Relaxed structures: La(111) on TiAl-ended Ti3AlC(001) (antiperovskite structure)

The metal film is strained to fit the substrate, and the learned potential PET-MAD placed it. DFT then relaxed the substrate's upper half and the film's two nearest planes, with the rest of the film rigid.

The interface (16 Al, 16 C, 48 La and 48 Ti atoms), relaxed in r2SCAN+rVV10:
128
Lattice="4.1604 8.3208 0 -12.4811 8.3208 0 0 0 29.1785" pbc="T T F"
C -2.08 2.08 5.5
C -6.24 6.241 5.5
C -2.08 6.241 5.5
C 2.08 6.241 5.5
C -10.401 10.401 5.5
C -6.24 10.401 5.5
C -2.08 10.401 5.5
C -6.24 14.562 5.5
Ti 0 2.08 5.815
Ti -6.241 4.16 5.813
Ti -2.08 4.16 5.813
Ti 2.08 4.16 5.813
Ti -8.321 6.241 5.815
Ti -4.16 6.241 5.815
Ti 0 6.241 5.815
Ti -10.401 8.321 5.813
Ti -6.241 8.321 5.813
Ti -2.08 8.321 5.813
Ti 2.08 8.321 5.813
Ti -8.321 10.401 5.815
Ti -4.16 10.401 5.815
Ti 0 10.401 5.815
Ti -6.241 12.481 5.813
Ti -8.321 14.561 5.815
Al 0 0 7.747
Ti -2.08 2.08 7.747
Al -4.16 4.16 7.747
Al 0 4.16 7.747
Ti -6.241 6.241 7.747
Ti -2.08 6.241 7.747
Ti 2.08 6.241 7.747
Al -8.321 8.321 7.747
Al -4.16 8.321 7.747
Al 0 8.321 7.747
Ti -10.401 10.401 7.747
Ti -6.241 10.401 7.747
Ti -2.08 10.401 7.747
Al -8.321 12.481 7.747
Al -4.16 12.481 7.747
Ti -6.241 14.561 7.747
C -2.085 2.064 9.822
Ti -0.001 2.067 9.816
Ti -2.103 4.143 9.833
C -6.23 6.248 9.845
Ti -4.159 6.229 9.83
Ti 0.002 6.199 9.806
C 2.085 6.229 9.824
Ti -8.311 6.296 9.816
Ti -10.404 8.333 9.787
Ti -6.211 8.33 9.811
Ti -2.068 8.305 9.828
Ti 2.061 8.309 9.817
C -10.397 10.404 9.817
Ti -8.307 10.428 9.824
C -6.225 10.41 9.817
Ti -4.151 10.377 9.786
C -2.076 10.394 9.824
Ti -0.004 10.4 9.793
Ti -10.394 12.477 9.787
Ti -6.199 12.493 9.815
Ti -2.09 12.482 9.829
Ti -8.313 14.566 9.836
C -6.23 14.573 9.832
C -2.081 6.221 9.852
Al -4.208 4.15 11.85
Al -0.012 4.089 11.804
Al -4.114 8.26 11.834
Al 0.009 8.265 11.804
Al 4.135 8.314 11.828
Al -8.274 8.413 11.805
Al -8.257 12.504 11.818
Al -4.138 12.516 11.775
Ti -2.123 2.058 11.888
Ti -2.045 6.192 11.939
Ti 2.093 6.2 11.894
Ti -6.305 6.251 11.937
Ti -2.107 10.328 11.884
Ti -10.358 10.446 11.874
Ti -6.165 10.441 11.884
Ti -6.212 14.653 11.908
La 0.568 1.823 14.424
La -2.202 11.918 14.436
La 1.848 8.623 14.519
La -8.53 10.623 14.472
La -5.785 12.389 14.496
La -2.324 3.724 14.565
La 0.58 5.597 14.6
La -4.472 6.08 14.648
La -8.508 6.866 14.606
La -1.841 8.415 14.597
La -5.627 8.996 14.559
La -8.349 14.435 14.558
La -7.219 6.169 17.635
La -10.746 8.303 17.581
La -1.139 2.076 17.714
La -1.206 5.569 17.686
La -7.27 9.751 17.744
La -3.792 10.978 17.687
La -10.337 11.911 17.701
La -4.365 4.055 17.782
La 2.483 6.972 17.82
La -0.488 8.955 17.779
La -6.734 13.233 17.809
La -4.12 7.729 17.883
La -0.098 0.232 20.712
La -3.218 2.312 20.712
La 0.249 3.699 20.712
La -6.339 4.392 20.712
La -2.872 5.779 20.712
La -9.459 6.473 20.712
La 0.595 7.166 20.712
La -5.992 7.859 20.712
La -2.525 9.246 20.712
La -9.112 9.94 20.712
La -5.645 11.326 20.712
La -8.766 13.407 20.712
La -1.947 3.93 23.732
La 1.52 5.317 23.732
La -5.067 6.01 23.732
La -1.6 7.397 23.732
La -8.188 8.09 23.732
La 1.867 8.784 23.732
La -4.721 9.477 23.732
La -11.308 10.171 23.732
La -1.254 10.864 23.732
La -7.841 11.557 23.732
La -4.374 12.944 23.732
La -7.494 15.024 23.732

The strained film alone (48 La atoms), relaxed in r2SCAN+rVV10:
48
Lattice="4.1604 8.3208 0 -12.4811 8.3208 0 0 0 29.1785" pbc="T T F"
La 0.876 1.873 14.741
La 1.201 5.318 14.724
La -5.365 6.011 14.74
La 1.51 8.806 14.735
La -5.071 9.496 14.745
La -2.303 3.979 14.8
La -1.877 7.408 14.753
La -8.532 8.078 14.82
La -1.6 10.901 14.792
La -8.195 11.581 14.789
La -4.731 12.946 14.762
La -7.843 15.059 14.776
La -1.14 2.111 17.631
La -7.374 6.293 17.595
La -3.926 7.669 17.634
La -3.646 11.116 17.627
La -6.704 13.225 17.63
La -4.34 4.19 17.677
La -0.873 5.56 17.677
La 2.588 6.994 17.655
La -10.572 8.358 17.651
La -0.464 9.057 17.678
La -7.115 9.751 17.681
La -10.175 11.847 17.69
La -0.098 0.232 20.712
La -3.218 2.312 20.712
La 0.249 3.699 20.712
La -6.339 4.392 20.712
La -2.872 5.779 20.712
La -9.459 6.473 20.712
La 0.595 7.166 20.712
La -5.992 7.859 20.712
La -2.525 9.246 20.712
La -9.112 9.94 20.712
La -5.645 11.326 20.712
La -8.766 13.407 20.712
La -1.947 3.93 23.732
La 1.52 5.317 23.732
La -5.067 6.01 23.732
La -1.6 7.397 23.732
La -8.188 8.09 23.732
La 1.867 8.784 23.732
La -4.721 9.477 23.732
La -11.308 10.171 23.732
La -1.254 10.864 23.732
La -7.841 11.557 23.732
La -4.374 12.944 23.732
La -7.494 15.024 23.732

The substrate's slab alone (16 Al, 16 C and 48 Ti atoms), relaxed in r2SCAN+rVV10:
80
Lattice="4.1604 8.3208 0 -12.4811 8.3208 0 0 0 29.1785" pbc="T T F"
C -2.08 2.08 5.5
C -6.24 6.241 5.5
C -2.08 6.241 5.5
C 2.08 6.241 5.5
C -10.401 10.401 5.5
C -6.24 10.401 5.5
C -2.08 10.401 5.5
C -6.24 14.562 5.5
Ti 0 2.08 5.815
Ti -6.241 4.16 5.813
Ti -2.08 4.16 5.813
Ti 2.08 4.16 5.813
Ti -8.321 6.241 5.815
Ti -4.16 6.241 5.815
Ti 0 6.241 5.815
Ti -10.401 8.321 5.813
Ti -6.241 8.321 5.813
Ti -2.08 8.321 5.813
Ti 2.08 8.321 5.813
Ti -8.321 10.401 5.815
Ti -4.16 10.401 5.815
Ti 0 10.401 5.815
Ti -6.241 12.481 5.813
Ti -8.321 14.561 5.815
Al 0 0 7.747
Ti -2.08 2.08 7.747
Al -4.16 4.16 7.747
Al 0 4.16 7.747
Ti -6.241 6.241 7.747
Ti -2.08 6.241 7.747
Ti 2.08 6.241 7.747
Al -8.321 8.321 7.747
Al -4.16 8.321 7.747
Al 0 8.321 7.747
Ti -10.401 10.401 7.747
Ti -6.241 10.401 7.747
Ti -2.08 10.401 7.747
Al -8.321 12.481 7.747
Al -4.16 12.481 7.747
Ti -6.241 14.561 7.747
C -2.08 2.08 9.827
Ti 0 2.08 9.827
Ti -6.241 4.16 9.827
Ti -2.08 4.16 9.827
Ti 2.08 4.16 9.827
Ti -8.321 6.241 9.827
C -6.241 6.241 9.827
Ti -4.16 6.241 9.827
C -2.08 6.241 9.827
Ti 0 6.241 9.827
C 2.08 6.241 9.827
Ti -10.401 8.321 9.827
Ti -6.241 8.321 9.827
Ti -2.08 8.321 9.827
Ti 2.08 8.321 9.827
C -10.401 10.401 9.827
Ti -8.321 10.401 9.827
C -6.241 10.401 9.827
Ti -4.16 10.401 9.827
C -2.08 10.401 9.827
Ti 0 10.401 9.827
Ti -6.241 12.481 9.827
Ti -8.321 14.561 9.827
C -6.241 14.561 9.827
Al 0 0 11.765
Al -4.16 4.16 11.765
Al 0 4.16 11.765
Al -8.321 8.321 11.765
Al -4.161 8.321 11.765
Al 0 8.321 11.765
Al -8.321 12.481 11.765
Al -4.16 12.481 11.765
Ti -2.081 2.08 11.875
Ti -6.241 6.241 11.875
Ti -2.081 6.241 11.875
Ti 2.08 6.241 11.875
Ti -10.401 10.401 11.875
Ti -6.241 10.401 11.875
Ti -2.081 10.401 11.875
Ti -6.241 14.561 11.875

The strained film alone (48 La atoms), relaxed in r2SCAN+rVV10:
48
Lattice="4.1604 8.3208 0 -12.4811 8.3208 0 0 0 29.1785" pbc="T T F"
La -0.189 1.642 14.279
La -3.31 3.723 14.279
La 0.158 5.109 14.279
La -6.43 5.803 14.279
La -2.963 7.19 14.279
La -9.55 7.883 14.28
La 0.504 8.576 14.279
La -6.083 9.27 14.279
La -2.616 10.657 14.28
La -9.203 11.35 14.279
La -5.736 12.737 14.28
La -8.857 14.817 14.279
La -2.291 1.909 17.178
La 1.176 3.296 17.178
La -5.411 3.99 17.178
La -1.944 5.376 17.178
La -8.532 6.07 17.178
La 1.523 6.763 17.178
La -5.065 7.456 17.178
La -11.652 8.15 17.178
La -1.598 8.843 17.178
La -8.185 9.537 17.178
La -4.718 10.923 17.178
La -7.838 13.004 17.178
La -0.687 3.49 20.198
La -3.808 5.57 20.198
La -0.341 6.957 20.198
La -6.928 7.651 20.198
La 3.126 8.344 20.198
La -3.461 9.037 20.198
La -10.048 9.731 20.198
La 0.006 10.424 20.198
La -6.581 11.118 20.198
La -3.114 12.504 20.198
La -9.701 13.198 20.198
La -6.234 14.585 20.198
La 0.237 1.641 23.218
La -2.883 3.721 23.218
La 0.584 5.108 23.218
La -6.003 5.802 23.218
La -2.536 7.188 23.218
La -9.124 7.882 23.218
La 0.931 8.575 23.218
La -5.657 9.268 23.218
La -2.19 10.655 23.218
La -8.777 11.349 23.218
La -5.31 12.736 23.218
La -8.43 14.816 23.218
